Relaxed structures from a DFT study of an O vacancy near the interface of HfO2/SiO2 on Si(001)

They can include metastable forms and reference structures, such as a clean host or a free molecule. Learned potentials proposed many of the starting structures, and made any amorphous part.

A reaction's end (FH5Hf33O129Si122), relaxed in r2SCAN:
290
Lattice="10.8885 0 0 0 10.8885 0 1.0762 -0.3654 37.9438" pbc="T T T"
O 2.86 2.734 0.133
O 8.322 8.118 0.185
Si 9.467 9.272 0.247
Si 4.04 3.859 0.273
Si 1.597 1.738 0.406
Si 2.009 7.05 0.36
Si 4.109 9.39 0.402
Si 7.205 6.975 0.481
Si 7.517 1.802 0.552
Si 9.189 3.582 0.589
Si 0.248 8.15 1.526
Si 2.832 0.054 1.598
Si 5.681 2.784 1.638
Si 8.491 0.024 1.7
Si 3.035 5.467 1.707
Si 5.638 8.199 1.729
Si 0.106 2.769 1.842
Si 8.314 5.388 1.781
Si 4.278 1.38 2.961
Si 9.791 6.798 2.982
Si 1.535 9.533 2.984
Si 7.04 9.577 3.032
Si 6.933 4.106 3.144
Si 1.567 4.162 3.058
Si 4.348 6.807 3.116
Si 9.789 1.298 3.182
Si 5.635 0.03 4.37
Si 2.935 2.741 4.362
Si 8.354 2.71 4.429
Si 0.22 5.494 4.427
Si 2.917 8.192 4.374
Si 8.409 8.169 4.354
Si 5.651 5.469 4.521
Si 0.263 10.838 4.48
Si 1.613 1.373 5.775
Si 6.984 1.367 5.771
Si 4.256 4.083 5.79
Si 9.739 4.095 5.763
Si 1.573 6.848 5.772
Si 7.064 6.839 5.792
Si 4.29 9.545 5.752
Si 9.74 9.5 5.783
Si 8.367 0 7.101
Si 0.22 2.729 7.118
Si 5.638 2.731 7.13
Si 2.915 5.473 7.124
Si 5.667 8.192 7.125
Si 2.957 0.019 7.151
Si 8.398 5.452 7.153
Si 0.21 8.162 7.155
Si 4.316 1.38 8.521
Si 9.723 1.363 8.465
Si 1.568 4.112 8.481
Si 7.004 4.084 8.488
Si 4.299 6.811 8.482
Si 9.749 6.81 8.531
Si 1.574 9.531 8.492
Si 7.032 9.55 8.492
Si 11.062 -0.016 9.825
Si 8.352 2.706 9.841
Si 2.954 2.783 9.837
Si 2.954 8.179 9.85
Si 5.699 0.023 9.863
Si 5.653 5.448 9.852
Si 11.103 5.437 9.874
Si 8.372 8.186 9.869
Si 1.557 1.384 11.084
Si 9.685 4.083 11.188
Si 1.591 6.811 11.208
Si 6.991 6.826 11.21
Si 4.355 9.536 11.195
Si 7.036 1.356 11.28
Si 4.324 4.105 11.266
Si 9.711 9.545 11.265
Si 2.974 0.09 12.406
Si 11.046 2.656 12.447
Si 5.691 2.73 12.646
Si 2.971 5.509 12.604
Si 8.346 5.474 12.556
Si 5.678 8.178 12.631
Si 11.11 8.162 12.562
Si 8.336 -0.034 12.705
Si 1.532 4.037 13.711
Si 1.69 9.568 13.729
Si 4.297 1.319 13.931
Si 9.735 6.817 13.928
Si 9.775 1.328 13.968
Si 7.031 4.132 14.001
Si 4.264 6.904 14.055
Si 7.003 9.476 14.153
Si 0.583 0.15 15.12
Si 2.627 2.506 15.061
Si 10.966 5.208 15.075
Si 8.729 3.016 15.213
Si 3.3 8.766 15.226
Si 5.103 10.403 15.242
Si 5.855 5.741 15.321
Si 8.232 7.837 15.461
O 1.614 1.326 15.577
O 9.872 4.114 15.689
O 7.057 6.752 15.782
H 0.855 5.851 16.159
O 3.002 3.33 16.404
H 5.375 -0.059 16.645
O 8.088 2.403 16.567
O 11.203 10.22 16.561
O 5.108 5.355 16.714
O 2.515 8.66 16.702
O 8.906 8.11 16.943
H 10.503 0.506 17.39
Si 1.294 9.319 17.556
F 10.256 1.38 17.67
Si 2.501 3.382 17.947
O 0.953 3.938 18.025
O 9.92 5.867 17.966
Si 7.999 2.949 18.103
O 6.506 3.652 18.095
Si 5.258 4.677 18.17
Si 9.763 7.466 18.178
O 11.226 8.179 18.188
Si 10.279 4.346 18.511
O 2.632 1.892 18.553
O 3.749 4.219 18.622
O 1.891 10.26 18.727
O 7.672 1.692 19.071
O 5.79 5.689 19.329
Si 2.07 0.77 19.554
O 9.009 7.752 19.615
O 0.616 1.319 20.019
O 6.681 10.196 19.968
O 10.495 4.516 20.109
Si 7.59 0.641 20.281
O 9.157 0.236 20.509
Si 6.333 5.239 20.798
O 2.99 0.579 20.866
O 7.779 4.563 21.031
Si 10.4 1.038 21.125
Si 9.195 7.999 21.214
Hf 6.012 8.87 21.265
O 5.266 4.174 21.439
O 6.372 6.701 21.524
O 10.376 8.941 21.594
O 7.107 1.274 21.681
O 3.251 5.778 21.657
Hf 9.656 4.451 21.822
O 4.176 8.257 21.887
O 10.004 2.406 21.977
O 7.853 8.601 22.019
O 9.301 6.579 22.055
O 1.572 7.725 22.132
O 2.829 3.159 22.162
Si 3.87 4.38 22.191
O 11.046 0.273 22.396
Si 3.033 7.21 22.36
O 5.423 10.293 22.569
Hf 3.134 1.053 22.791
O 11.265 4.825 23.116
Hf 0.7 9.236 23.131
Hf 7.559 6.652 23.326
O 2.594 9.969 23.285
Hf 6.574 0.877 23.547
O 4.885 1.972 23.582
O 1.578 1.831 23.745
O 3.82 4.613 23.849
O 6.451 5.022 23.816
O 8.834 4.875 23.948
Hf 10.423 1.544 24.008
O 3.35 7.221 24.037
O 8.399 1.991 24.055
O 5.881 7.626 24.072
Hf 4.448 9.202 24.115
Hf 1.822 3.847 24.161
Hf 10.414 6.039 24.719
O 11.457 7.831 24.653
O 8.725 7.466 24.776
O 10.632 10.596 24.763
O 6.211 10.166 24.894
Hf 7.485 3.625 25.026
Hf 5.027 5.933 24.986
O 3.703 0.357 25.059
O 10.986 3.103 25.267
O 1.368 5.496 25.448
O 6.554 1.691 25.556
Hf 4.519 2.213 25.723
O 2.697 3.032 25.898
O 5.57 4.027 25.936
Hf 2.146 7.328 26.005
O 3.703 8.786 26.014
O 6.697 6.274 26.326
O 3.745 6.038 26.509
O 8.584 9.779 26.527
O 9.779 6.004 26.599
Hf 6.801 -0.234 26.762
Hf 8.289 7.595 26.773
Hf 10.505 10.419 26.802
O 1.444 0.785 26.857
O 7.985 3.767 26.915
O 1.273 9.127 26.869
Hf 3.009 10.483 26.897
O 9.913 1.46 27.026
Hf 0.934 2.726 27.158
O 4.675 0.901 27.356
O 6.475 8.824 27.553
Hf 6.502 4.928 27.901
O 9.97 7.961 28.006
O 1.926 6.905 28.065
O 7.256 1.142 28.194
O 10.381 3.923 28.201
O 2.234 3.799 28.322
Hf 8.869 2.501 28.378
O 4.895 3.679 28.461
Hf 3.369 5.481 28.492
O 8.02 6.184 28.549
Hf 9.951 5.866 28.74
O 5.214 6.399 28.849
O 2.768 9.721 28.861
O 10.611 10.341 28.886
Hf 0.831 8.521 28.976
Hf 5.587 1.887 29.206
O 0.915 1.878 29.352
O 7.292 3.478 29.406
Hf 5.755 8.34 29.388
O 5.397 10.494 29.661
O 3.718 1.514 29.901
O 11.055 6.951 30.11
Hf 2.349 2.979 30.202
O 9.27 1.887 30.274
O 2.892 5.126 30.38
O 7.372 8.216 30.365
Hf 3.59 10.368 30.518
Hf 10.893 0.501 30.59
O 9.532 4.672 30.739
O 4.394 8.479 30.889
O 0.93 9.371 30.885
O 5.845 2.507 31.239
Hf 7.922 3.253 31.393
O 1.937 0.868 31.609
O 1.049 3.696 31.658
Si 7.703 8.415 31.934
Si 10.57 4.513 31.957
O 3.499 3.393 32.067
O 7.064 4.936 32.072
Hf 11.158 7.878 32.134
O 9.166 7.856 32.197
O 9.874 0.098 32.278
O 2.388 7.222 32.258
O 7.452 9.962 32.308
Si 4.825 2.607 32.512
Hf 2.507 5.194 32.458
O 7.804 1.717 32.63
O 11.228 5.826 32.618
O 3.204 9.847 32.7
O 6.495 7.599 32.753
Si 8.4 0.254 32.919
O 4.251 1.128 32.891
O 4.717 5.953 32.942
Si 2.739 0.484 32.995
Hf 4.049 7.962 32.956
O 9.752 3.602 33.063
Si 6.367 5.946 33.088
O 5.435 3.324 33.846
O 11.19 8.726 33.926
O 1.916 0.783 34.316
O 2.427 5.206 34.42
O 8.252 0.071 34.543
O 7.178 5.842 34.502
Si 9.973 3.446 34.723
O 3.407 7.625 34.815
O 11.499 2.89 35.066
O 9.249 7.473 35.237
O 3.478 2.547 35.328
O 8.779 2.518 35.254
O 9.63 4.92 35.279
Si 1.947 1.964 35.438
Si 5.105 2.804 35.371
Si 2.433 6.46 35.437
Si 10.747 8.144 35.356
O 6.189 1.576 35.521
Si 8.476 6.066 35.466
Si 7.803 1.248 35.554
O 11.814 6.988 35.73
O 5.434 3.812 36.613
O 10.799 9.231 36.596
O 1.855 1.276 36.904
O 2.863 5.891 36.901
O 7.856 6 36.967
O 8.152 0.785 37.053
H 5.835 9.596 37.136
H 10.755 3.642 37.206
O 4.104 7.888 37.87

A reaction's end (FH5Hf33O129Si122), relaxed in r2SCAN:
290
Lattice="10.8885 0 0 0 10.8885 0 1.0762 -0.3654 37.9438" pbc="T T T"
O 2.862 2.754 0.129
O 8.326 8.135 0.181
Si 9.473 9.288 0.246
Si 4.045 3.876 0.27
Si 1.603 1.755 0.41
Si 2.017 7.07 0.362
Si 4.114 9.411 0.405
Si 7.211 6.991 0.483
Si 7.525 1.82 0.555
Si 9.196 3.604 0.591
Si 0.256 8.173 1.529
Si 2.84 0.076 1.605
Si 5.688 2.806 1.64
Si 8.501 0.044 1.702
Si 3.045 5.488 1.708
Si 5.646 8.221 1.731
Si 0.115 2.793 1.845
Si 8.323 5.41 1.786
Si 4.285 1.407 2.967
Si 9.798 6.824 2.988
Si 1.541 9.558 2.99
Si 7.048 9.602 3.036
Si 6.939 4.131 3.15
Si 1.576 4.188 3.062
Si 4.356 6.832 3.12
Si 9.797 1.324 3.186
Si 5.645 0.059 4.377
Si 8.363 2.737 4.436
Si 2.945 2.77 4.37
Si 0.23 5.523 4.434
Si 2.927 8.22 4.38
Si 8.419 8.198 4.362
Si 0.272 -0.02 4.488
Si 5.661 5.498 4.528
Si 1.622 1.407 5.786
Si 6.994 1.396 5.781
Si 4.266 4.115 5.8
Si 9.747 4.127 5.771
Si 1.581 6.88 5.78
Si 7.073 6.87 5.8
Si 9.749 9.532 5.792
Si 4.299 9.577 5.759
Si 8.377 0.033 7.115
Si 0.23 2.767 7.131
Si 5.653 2.767 7.142
Si 2.924 5.508 7.134
Si 5.678 8.228 7.136
Si 2.968 0.055 7.16
Si 8.409 5.488 7.164
Si 0.221 8.197 7.165
Si 4.328 1.419 8.531
Si 9.731 1.402 8.477
Si 7.017 4.122 8.504
Si 1.575 4.155 8.497
Si 4.309 6.847 8.491
Si 9.758 6.848 8.544
Si 1.585 9.569 8.504
Si 7.042 9.584 8.508
Si 11.073 0.027 9.834
Si 2.967 2.826 9.847
Si 5.714 0.069 9.876
Si 8.37 2.75 9.862
Si 5.661 5.486 9.866
Si 11.113 5.485 9.895
Si 2.97 8.22 9.86
Si 8.382 8.218 9.89
Si 1.57 1.428 11.092
Si 9.706 4.126 11.217
Si 1.605 6.864 11.226
Si 7 6.852 11.233
Si 4.372 9.579 11.203
Si 7.046 1.407 11.299
Si 4.331 4.147 11.285
Si 9.72 9.591 11.274
Si 2.986 0.133 12.407
Si 11.083 2.707 12.474
Si 8.344 5.493 12.593
Si 2.979 5.556 12.623
Si 5.698 8.229 12.64
Si 11.132 8.233 12.576
Si 8.354 0.021 12.717
Si 5.694 2.773 12.675
Si 1.56 4.086 13.763
Si 1.682 9.67 13.756
Si 4.296 1.352 13.944
Si 9.745 6.875 13.909
Si 9.791 1.393 13.977
Si 7.019 4.155 14.069
Si 4.266 6.969 14.056
Si 7.018 9.538 14.163
Si 2.674 2.563 15.122
Si 10.932 5.251 15.065
Si 0.581 0.256 15.182
Si 3.284 8.815 15.227
Si 8.726 3.019 15.275
Si 5.871 5.832 15.321
Si 5.104 10.44 15.256
Si 8.274 7.908 15.449
O 1.601 1.447 15.662
O 9.828 4.173 15.679
O 7.097 6.823 15.741
H 0.815 5.916 16.135
O 3.176 3.35 16.459
O 8.21 2.24 16.62
O 11.199 10.287 16.558
H 5.376 -0.014 16.656
O 2.48 8.671 16.684
O 5.179 5.525 16.767
O 8.945 8.145 16.941
Si 1.297 9.421 17.53
O 5.984 3.19 17.553
Si 7.397 2.527 17.992
Si 2.723 3.53 18.001
O 10.074 5.979 18.017
O 1.455 4.52 18.097
Si 5.344 4.583 18.055
F 10.165 3.34 18.227
Si 9.801 7.574 18.201
O 11.231 8.337 18.269
Si 10.848 4.702 18.644
O 2.027 10.366 18.622
O 2.559 2.08 18.657
O 3.916 4.32 18.745
O 7.078 1.182 18.815
H 8.067 3.458 18.884
O 6.275 5.253 19.197
Si 2.038 0.827 19.52
O 8.986 7.761 19.616
O 11.399 1.207 19.901
O 6.625 9.885 20.038
Si 7.396 0.428 20.204
O 10.792 4.802 20.234
O 9.024 0.32 20.338
Si 6.444 5.079 20.794
O 2.914 0.615 20.858
Si 10.298 1.015 21.033
Si 9.192 7.98 21.212
O 7.858 4.48 21.255
O 5.27 4.125 21.411
O 6.365 6.592 21.409
Hf 5.955 8.689 21.404
O 10.363 8.953 21.54
O 6.972 1.143 21.586
O 3.224 5.73 21.667
Hf 9.784 4.459 21.838
O 10.016 2.421 21.869
O 4.065 8.203 21.854
O 9.352 6.567 22.056
O 7.859 8.505 22.085
O 2.851 3.123 22.181
Si 3.887 4.348 22.187
O 1.484 7.642 22.191
O 10.896 0.25 22.34
Si 2.959 7.151 22.378
O 5.304 10.268 22.587
Hf 3.151 1.011 22.77
Hf 11.533 9.218 23.127
O 11.322 4.808 23.159
Hf 7.605 6.581 23.284
O 2.53 9.943 23.275
Hf 6.547 0.814 23.507
O 4.894 1.948 23.586
O 1.564 1.776 23.694
O 3.845 4.588 23.845
O 6.471 4.987 23.817
O 8.882 4.828 23.946
O 5.86 7.601 23.92
Hf 10.411 1.514 23.953
O 8.382 1.941 23.964
O 3.323 7.195 24.052
Hf 4.389 9.187 24.132
Hf 1.853 3.787 24.173
Hf 10.432 6.006 24.746
O 11.435 7.813 24.679
O 10.636 10.583 24.742
O 8.701 7.401 24.769
O 6.204 10.117 24.879
O 3.704 0.305 25.049
Hf 7.497 3.575 24.986
Hf 5.038 5.922 24.963
O 10.999 3.05 25.251
O 6.577 1.643 25.531
O 1.378 5.454 25.48
Hf 4.544 2.18 25.716
O 2.713 2.977 25.892
O 5.585 3.994 25.915
Hf 2.146 7.294 26.014
O 3.709 8.75 26.041
O 6.669 6.282 26.31
O 3.761 6.002 26.496
O 8.596 9.746 26.502
O 9.78 5.982 26.613
Hf 6.815 10.628 26.738
Hf 8.287 7.569 26.77
Hf 10.513 10.4 26.793
O 1.446 0.759 26.855
O 7.987 3.744 26.88
O 1.275 9.105 26.872
Hf 3.009 10.457 26.908
O 9.912 1.436 27.024
Hf 0.928 2.699 27.156
O 4.684 0.871 27.344
O 6.487 8.81 27.555
Hf 6.495 4.901 27.866
O 9.964 7.934 28.015
O 1.944 6.89 28.072
O 7.255 1.119 28.177
O 10.376 3.901 28.196
O 2.232 3.776 28.312
Hf 8.862 2.483 28.366
O 4.898 3.652 28.436
Hf 3.375 5.455 28.486
O 8.007 6.162 28.53
Hf 9.94 5.843 28.75
O 5.218 6.375 28.841
O 2.764 9.71 28.869
O 10.608 10.322 28.874
Hf 0.826 8.498 28.976
Hf 5.589 1.863 29.197
O 0.912 1.858 29.345
O 7.289 3.462 29.388
Hf 5.759 8.316 29.383
O 5.403 10.481 29.661
O 3.717 1.499 29.888
O 11.059 6.925 30.109
Hf 2.346 2.961 30.198
O 9.264 1.872 30.261
O 2.9 5.098 30.374
O 7.373 8.197 30.366
Hf 3.6 10.357 30.52
Hf 10.888 0.482 30.582
O 9.528 4.659 30.734
O 4.399 8.464 30.884
O 0.91 9.353 30.882
O 5.84 2.499 31.227
Hf 7.916 3.24 31.383
O 1.935 0.852 31.602
O 1.045 3.683 31.649
Si 7.704 8.399 31.935
Si 10.567 4.499 31.954
O 3.492 3.372 32.07
O 7.066 4.923 32.072
Hf 11.157 7.861 32.137
O 2.39 7.204 32.249
O 9.165 7.838 32.196
O 9.872 0.093 32.275
O 7.456 9.947 32.311
Si 4.824 2.591 32.507
Hf 2.507 5.177 32.458
O 7.797 1.704 32.618
O 11.228 5.809 32.618
O 3.2 9.831 32.694
O 6.494 7.585 32.753
Si 8.398 0.246 32.919
O 4.253 1.106 32.875
O 4.719 5.937 32.942
Si 2.737 0.469 32.99
Hf 4.05 7.946 32.951
O 9.75 3.591 33.059
Si 6.369 5.932 33.09
O 5.437 3.308 33.838
O 11.191 8.719 33.922
O 1.921 0.777 34.314
O 2.429 5.203 34.42
O 8.251 0.07 34.544
O 7.181 5.834 34.503
Si 9.974 3.441 34.721
O 3.407 7.622 34.807
O 11.5 2.883 35.06
O 8.777 2.516 35.248
O 9.252 7.471 35.233
O 3.48 2.543 35.32
O 9.633 4.917 35.273
Si 1.95 1.96 35.437
Si 5.107 2.801 35.37
Si 2.434 6.459 35.438
Si 10.748 8.144 35.356
O 6.19 1.572 35.524
Si 8.48 6.064 35.468
Si 7.804 1.247 35.558
O 11.815 6.986 35.727
O 5.437 3.818 36.604
O 10.805 9.235 36.589
O 1.861 1.28 36.906
O 2.87 5.904 36.903
O 7.864 6.006 36.97
O 8.159 0.794 37.058
H 5.838 9.619 37.139
H 10.759 3.662 37.206
O 4.109 7.909 37.867

A reaction's end (H4Hf33O129Si122), relaxed in r2SCAN:
288
Lattice="10.8885 0 0 0 10.8885 0 1.0762 -0.3654 37.9438" pbc="T T T"
O 2.862 2.73 0.131
O 8.325 8.113 0.184
Si 9.469 9.269 0.248
Si 4.042 3.855 0.274
Si 1.598 1.735 0.405
Si 2.011 7.048 0.361
Si 4.11 9.387 0.404
Si 7.207 6.972 0.482
Si 7.519 1.799 0.553
Si 9.19 3.58 0.591
Si 0.25 8.148 1.528
Si 2.833 0.052 1.6
Si 5.683 2.781 1.64
Si 8.492 0.021 1.7
Si 3.036 5.464 1.707
Si 5.64 8.196 1.731
Si 0.108 2.766 1.843
Si 8.315 5.385 1.783
Si 4.279 1.377 2.963
Si 9.793 6.795 2.984
Si 1.538 9.53 2.987
Si 7.042 9.574 3.034
Si 6.935 4.102 3.147
Si 1.569 4.159 3.059
Si 4.35 6.804 3.117
Si 9.791 1.295 3.183
Si 5.637 0.026 4.373
Si 2.936 2.738 4.364
Si 8.357 2.705 4.432
Si 0.223 5.491 4.429
Si 2.92 8.188 4.376
Si 8.412 8.166 4.357
Si 5.653 5.466 4.523
Si 0.264 10.836 4.482
Si 1.615 1.371 5.778
Si 6.988 1.361 5.774
Si 4.259 4.079 5.792
Si 9.743 4.091 5.766
Si 1.576 6.844 5.775
Si 7.066 6.835 5.794
Si 4.293 9.541 5.755
Si 9.742 9.497 5.786
Si 8.369 -0.006 7.108
Si 0.223 2.727 7.124
Si 5.642 2.728 7.132
Si 2.918 5.469 7.128
Si 5.67 8.189 7.13
Si 2.959 0.017 7.152
Si 8.401 5.449 7.155
Si 0.212 8.158 7.157
Si 4.321 1.376 8.521
Si 9.724 1.36 8.469
Si 1.572 4.111 8.489
Si 7.007 4.081 8.489
Si 4.303 6.806 8.487
Si 9.751 6.806 8.534
Si 1.577 9.528 8.493
Si 7.035 9.542 8.501
Si 11.064 -0.019 9.826
Si 8.352 2.703 9.846
Si 2.964 2.781 9.84
Si 5.699 0.02 9.867
Si 5.66 5.443 9.857
Si 11.105 5.438 9.881
Si 2.957 8.177 9.85
Si 8.375 8.174 9.88
Si 1.567 1.379 11.079
Si 9.688 4.079 11.193
Si 1.592 6.817 11.213
Si 6.998 6.809 11.228
Si 4.358 9.53 11.197
Si 7.033 1.355 11.286
Si 4.335 4.101 11.273
Si 9.713 9.541 11.266
Si 2.972 0.079 12.406
Si 11.059 2.653 12.439
Si 2.979 5.512 12.597
Si 8.35 5.451 12.582
Si 5.682 8.174 12.633
Si 11.116 8.173 12.572
Si 8.333 -0.038 12.703
Si 5.692 2.723 12.667
Si 1.541 4.043 13.699
Si 1.677 9.594 13.75
Si 4.284 1.307 13.936
Si 9.788 1.321 13.947
Si 9.739 6.822 13.93
Si 7.037 4.104 14.049
Si 4.262 6.905 14.054
Si 7.001 9.476 14.156
Si 2.615 2.508 15.058
Si 10.985 5.219 15.066
Si 0.559 0.162 15.169
Si 8.78 2.989 15.226
Si 3.286 8.761 15.23
Si 5.096 10.394 15.246
Si 5.855 5.741 15.317
Si 8.234 7.838 15.46
O 1.567 1.374 15.605
O 9.9 4.117 15.681
O 7.055 6.754 15.774
H 0.878 5.854 16.154
O 3.021 3.338 16.392
H 5.374 -0.062 16.647
O 8.331 2.288 16.629
O 11.198 10.222 16.569
O 5.11 5.358 16.714
O 2.501 8.644 16.699
O 8.899 8.099 16.948
Si 1.274 9.327 17.541
Si 2.537 3.368 17.937
O 6.583 3.626 17.959
O 0.99 3.937 18.036
O 9.936 5.867 17.969
Si 8.077 2.941 18.105
Si 5.314 4.631 18.136
Si 9.768 7.469 18.178
O 11.225 8.177 18.193
O 2.619 1.871 18.529
Si 10.325 4.365 18.528
O 3.819 4.151 18.616
O 1.921 10.228 18.722
O 7.739 1.714 19.104
O 5.859 5.611 19.31
Si 2.027 0.753 19.516
O 9.01 7.751 19.616
O 11.408 1.272 19.883
O 6.664 10.218 19.97
O 10.533 4.545 20.123
Si 7.578 0.652 20.303
O 9.123 0.206 20.583
Si 6.35 5.212 20.806
O 2.903 0.609 20.863
O 7.795 4.537 21.05
Si 10.402 1.022 21.099
Si 9.196 7.998 21.212
Hf 6.011 8.868 21.257
O 5.268 4.163 21.446
O 6.375 6.686 21.507
O 10.367 8.947 21.609
O 7.066 1.313 21.676
O 3.26 5.78 21.652
Hf 9.673 4.452 21.826
O 10.027 2.401 21.948
O 4.179 8.257 21.871
O 7.848 8.593 22.013
O 9.305 6.577 22.052
O 1.577 7.727 22.124
O 2.82 3.169 22.164
Si 3.871 4.381 22.192
O 11.118 0.291 22.354
Si 3.038 7.212 22.353
O 5.433 10.289 22.564
Hf 3.116 1.057 22.782
O 11.272 4.828 23.121
Hf 0.711 9.239 23.122
Hf 7.562 6.654 23.319
O 2.608 9.968 23.282
Hf 6.567 0.885 23.543
O 4.873 1.968 23.58
O 1.588 1.838 23.764
O 3.823 4.617 23.849
O 6.456 5.024 23.814
O 8.84 4.877 23.945
Hf 10.433 1.553 23.983
O 8.406 1.996 24.037
O 3.355 7.226 24.03
O 5.884 7.628 24.062
Hf 4.453 9.208 24.116
Hf 1.829 3.856 24.17
O 11.462 7.837 24.648
Hf 10.415 6.046 24.719
O 10.63 10.606 24.736
O 8.725 7.466 24.772
O 6.212 10.17 24.893
Hf 7.491 3.627 25.021
Hf 5.032 5.937 24.984
O 3.704 0.356 25.065
O 10.983 3.101 25.262
O 6.557 1.696 25.546
O 1.368 5.5 25.452
Hf 4.52 2.215 25.72
O 2.7 3.038 25.904
O 5.574 4.03 25.932
Hf 2.15 7.332 26.003
O 3.708 8.787 26.015
O 6.696 6.279 26.324
O 3.747 6.039 26.505
O 8.591 9.781 26.518
O 9.778 6.007 26.597
Hf 6.808 -0.232 26.758
O 1.446 0.788 26.848
Hf 8.291 7.597 26.771
Hf 10.511 10.428 26.788
O 7.986 3.77 26.911
O 1.274 9.131 26.862
Hf 3.012 10.485 26.897
O 9.914 1.463 27.027
Hf 0.932 2.728 27.157
O 4.678 0.907 27.355
O 6.483 8.829 27.553
Hf 6.501 4.929 27.896
O 9.968 7.958 28.007
O 1.93 6.912 28.062
O 7.257 1.145 28.189
O 10.38 3.925 28.199
O 2.23 3.805 28.321
Hf 8.869 2.505 28.376
O 4.894 3.683 28.457
Hf 3.369 5.484 28.49
O 8.018 6.186 28.546
Hf 9.949 5.868 28.741
O 5.214 6.402 28.844
O 2.766 9.726 28.862
O 10.612 10.344 28.872
Hf 0.828 8.523 28.971
Hf 5.587 1.891 29.201
O 0.917 1.879 29.347
O 7.291 3.48 29.403
Hf 5.757 8.342 29.386
O 5.399 10.496 29.657
O 3.718 1.517 29.898
O 11.057 6.951 30.107
Hf 2.349 2.982 30.2
O 9.27 1.889 30.27
O 2.896 5.128 30.378
O 7.372 8.215 30.365
Hf 3.594 10.372 30.517
Hf 10.892 0.5 30.582
O 9.53 4.674 30.737
O 4.396 8.482 30.887
O 0.919 9.372 30.88
O 5.844 2.509 31.236
Hf 7.921 3.255 31.392
O 1.935 0.869 31.604
O 1.049 3.699 31.653
Si 7.703 8.415 31.934
Si 10.569 4.515 31.956
O 3.498 3.393 32.066
O 7.064 4.937 32.071
Hf 11.157 7.879 32.133
O 9.165 7.855 32.196
O 9.873 0.099 32.272
O 2.387 7.223 32.255
O 7.453 9.962 32.307
Si 4.824 2.607 32.51
Hf 2.507 5.196 32.456
O 7.803 1.717 32.626
O 11.228 5.827 32.617
O 3.201 9.847 32.696
O 6.495 7.599 32.754
Si 8.4 0.255 32.917
O 4.249 1.126 32.883
O 4.717 5.954 32.941
Si 2.736 0.484 32.99
Hf 4.048 7.963 32.955
O 9.753 3.603 33.062
Si 6.367 5.946 33.089
O 5.434 3.322 33.844
O 11.188 8.727 33.925
O 1.915 0.785 34.312
O 2.429 5.207 34.418
O 8.256 0.072 34.54
O 7.178 5.842 34.502
Si 9.975 3.446 34.722
O 3.406 7.626 34.813
O 11.5 2.891 35.063
O 9.249 7.473 35.236
O 3.479 2.545 35.325
O 8.781 2.517 35.252
O 9.63 4.92 35.278
Si 1.948 1.963 35.438
Si 5.106 2.802 35.371
Si 2.433 6.461 35.437
Si 10.746 8.144 35.355
O 6.191 1.574 35.517
Si 8.476 6.066 35.467
Si 7.805 1.247 35.553
O 11.814 6.987 35.726
O 5.436 3.809 36.613
O 10.8 9.229 36.596
O 1.857 1.274 36.903
O 2.863 5.891 36.899
O 7.857 5.998 36.968
O 8.153 0.784 37.052
H 5.837 9.594 37.138
H 10.755 3.639 37.207
O 4.106 7.886 37.87
